Relaxed surfaces of Ba2Li2Mn6P4Se2O (I4/mmm)

Miller indices refer to the conventional cell with roughly a = 4.1 Å, c = 39.6 Å. A slab's termination, or an adsorbate's site, needn't be the most stable one. Unless it was free, the lattice is the bulk crystal's, which may come from another functional.

A (118) slab (10 Ba, 10 Li, 30 Mn, 5 O, 20 P and 10 Se atoms), relaxed in r2SCAN with the first 38 atoms held:
85
Lattice="5.7791 0 0 2.8896 22.9443 0 0 0 28.9392" pbc="T T F"
Li 1.445 4.922 11.973
Li 4.334 4.922 11.973
Mn 4.334 16.394 11.973
Mn 7.224 16.394 11.973
Se 2.89 14.016 12.259
P 2.89 2.827 12.425
Ba 2.89 20.301 12.579
P 5.779 9.366 12.892
Mn 1.445 0.92 12.985
Mn 4.334 0.92 12.985
O 5.779 15.666 13.222
Mn 1.445 7.468 13.458
Mn 4.334 7.468 13.458
P 5.779 21.967 13.551
Ba 2.89 11.031 13.864
P 5.779 5.561 14.018
Se 2.89 17.317 14.184
Li 1.445 3.466 14.47
Li 4.334 3.466 14.47
Mn 4.334 14.938 14.47
Mn 7.224 14.938 14.47
Se 5.779 12.56 14.755
P 5.779 1.372 14.921
Ba 5.779 18.845 15.075
P 2.89 7.91 15.388
Mn 4.334 22.409 15.481
Mn 7.224 22.409 15.481
O 2.89 14.211 15.718
Mn 1.445 6.012 15.954
Mn 4.334 6.012 15.954
P 2.89 20.511 16.047
Ba 5.779 9.576 16.36
P 2.89 4.105 16.515
Se 5.779 15.861 16.68
Li 1.445 2.011 16.966
Li 4.334 2.011 16.966
Mn 4.334 13.483 16.966
Mn 7.224 13.483 16.966
P 5.779 12.266 8.154
Mn 1.339 10.398 8.623
Mn 4.441 10.398 8.623
Ba 2.89 13.727 8.715
P 5.779 8.438 9.046
Se 2.89 19.976 8.963
Se 5.779 16.005 9.362
Li 1.319 6.335 9.554
Li 4.46 6.335 9.554
Mn 4.309 18.055 9.7
Mn 7.25 18.055 9.7
P 5.779 4.255 9.963
Ba 5.779 21.893 10.095
P 2.89 10.787 10.399
Mn 1.361 2.459 10.598
Mn 4.418 2.459 10.598
O 2.89 17.152 10.778
P 5.779 0.468 11.025
Mn 1.437 8.883 10.976
Mn 4.342 8.883 10.976
Ba 5.779 12.426 11.445
P 2.89 6.987 11.48
Se 5.779 18.905 11.658
Se 2.89 11.103 17.046
P 5.779 22.879 17.424
Ba 2.889 17.251 17.601
P 5.779 6.415 17.894
Mn 4.335 20.969 17.953
Mn 7.223 20.969 17.953
O 5.778 12.773 18.249
Mn 1.335 4.46 18.311
Mn 4.444 4.46 18.311
P 5.779 19.073 18.503
P 5.779 2.642 18.963
Se 2.892 14.32 19.175
Mn 4.307 11.837 19.319
Mn 7.251 11.838 19.325
Li 1.314 0.581 19.378
Li 4.465 0.581 19.378
Ba 2.885 8.6 19.47
Se 5.775 9.754 19.634
P 2.889 21.424 19.853
Ba 5.777 16.015 20.199
O 2.895 11.022 20.255
Mn 4.235 19.462 20.303
Mn 7.321 19.462 20.303
P 2.888 17.656 20.869

A (001) slab (2 Ba, 2 Li, 6 Mn, 1 O, 4 P and 2 Se atoms), relaxed in r2SCAN:
17
Lattice="4.0864 0 0 0 4.0864 0 0 0 35.6204" pbc="T T F"
Li 0 2.043 8.213
P 0 0 9.472
Mn 2.043 0 10.801
Mn 0 2.043 10.888
P 2.043 2.043 12.198
Ba 0 0 14.129
Se 2.043 2.043 15.901
O 0 0 17.81
Mn 2.043 0 17.81
Mn 0 2.043 17.81
Se 2.043 2.043 19.719
Ba 0 0 21.492
P 2.043 2.043 23.422
Mn 0 2.043 24.732
Mn 2.043 0 24.82
P 0 0 26.148
Li 0 2.043 27.407

A (101) slab (6 Ba, 6 Li, 18 Mn, 3 O, 12 P and 6 Se atoms, net moment 1 μB), relaxed in r2SCAN with the first 17 atoms held:
51
Lattice="4.0864 0 0 -2.0432 19.9254 0 0 0 27.6155" pbc="T T F"
Se 0 17.396 11.965
Mn 2.043 19.297 12.161
Se 2.043 1.272 12.357
P 2.043 4.951 12.736
Mn 0 6.298 12.875
Li 0 9.229 13.177
P 2.043 10.803 13.339
Mn 0 12.161 13.479
Ba 2.043 15.426 13.816
Mn 0 19.087 14.193
O 2.043 19.087 14.193
Ba 0 2.823 14.571
Mn 2.043 6.088 14.907
P 0 7.446 15.047
Li 2.043 9.02 15.209
Mn 2.043 11.952 15.512
P 0 13.299 15.651
Se 0 17.666 7.852
Mn 2.043 19.491 8.034
Se 2.043 1.28 8.164
P 2.043 5.333 8.829
Mn 0 6.425 9.05
Li 0 9.697 9.097
P 2.043 11.254 9.34
Mn 0 12.389 9.671
Ba 2.043 16.165 9.717
Mn 0 19.382 9.992
Ba 0 2.998 10.072
O 2.043 19.248 10.139
Mn 2.043 6.524 10.902
P 0 7.89 10.97
Li 2.043 9.472 11.142
Mn 2.043 12.433 11.476
P 0 13.781 11.627
Se 2.043 0.942 16.28
Mn 2.043 18.917 16.258
Se 0 17.117 16.413
P 2.043 4.484 16.862
Mn 0 5.854 16.944
Li 0 8.783 17.236
P 2.043 10.388 17.448
Mn 0 11.733 17.547
Ba 2.043 14.849 17.859
Mn 0 19.144 18.26
O 2.043 19.332 18.315
Ba 0 2.16 18.474
Mn 2.043 5.9 18.778
P 0 7.046 19.099
Li 2.043 8.581 19.281
Mn 2.043 11.852 19.412
P 0 13.054 19.559

A (107) slab (8 Ba, 8 Li, 24 Mn, 4 O, 16 P and 8 Se atoms), relaxed in r2SCAN with the first 26 atoms held:
68
Lattice="4.0864 0 0 -2.0432 24.442 0 0 0 28.5162" pbc="T T F"
P 2.043 24.022 12.234
Mn 2.043 13.681 12.332
P 0 20.621 12.3
P 2.043 3.341 12.429
P 0 6.742 12.364
Ba 2.043 17.861 12.828
Mn 2.043 21.719 13.092
Li 2.043 0.863 13.16
Mn 0 4.448 13.228
Se 0 15.231 13.45
Mn 0 12.486 13.989
O 2.043 12.486 13.989
Se 0 9.741 14.528
Mn 0 20.523 14.749
Li 2.043 24.109 14.817
Mn 2.043 3.253 14.885
Ba 2.043 7.11 15.149
P 2.043 21.63 15.548
Mn 2.043 11.29 15.646
P 0 18.23 15.614
P 2.043 0.95 15.743
P 0 4.351 15.677
Ba 2.043 15.47 16.142
Mn 2.043 19.328 16.406
Mn 0 2.057 16.542
Li 0 22.913 16.474
Se 0 14.503 7.912
Li 0 4.39 8.274
Mn 2.043 0.759 8.4
Mn 2.043 8.053 8.45
Ba 2.043 12.091 8.709
P 0 1.901 8.905
Mn 2.043 15.937 8.927
P 0 9.17 8.973
P 0 22.867 9.032
P 2.043 5.716 9.103
Ba 2.043 20.377 9.646
Se 0 17.622 9.831
Mn 2.043 24.017 9.763
Li 2.043 3.224 9.855
Mn 0 6.852 9.887
Mn 0 14.935 10.604
O 2.043 14.854 10.681
Se 0 12.107 11.262
Li 0 2.027 11.471
Mn 0 22.931 11.464
Mn 2.043 5.646 11.562
Ba 2.043 9.465 11.837
Se 0 12.853 16.735
Mn 0 10.035 17.329
O 2.043 10.194 17.382
Se 0 7.338 17.83
Mn 0 18.105 18.087
Li 2.043 21.759 18.125
Mn 2.043 0.971 18.217
Ba 2.043 4.664 18.407
P 2.043 19.244 18.866
P 0 2.125 18.967
P 0 15.781 19.008
Mn 2.043 8.998 19.101
P 0 23.074 19.06
Ba 2.043 12.841 19.255
Mn 2.043 16.905 19.523
Mn 2.043 24.222 19.572
Li 0 20.585 19.692
Se 0 10.442 20.168
O 2.044 7.544 20.48
Mn 0 7.734 20.495
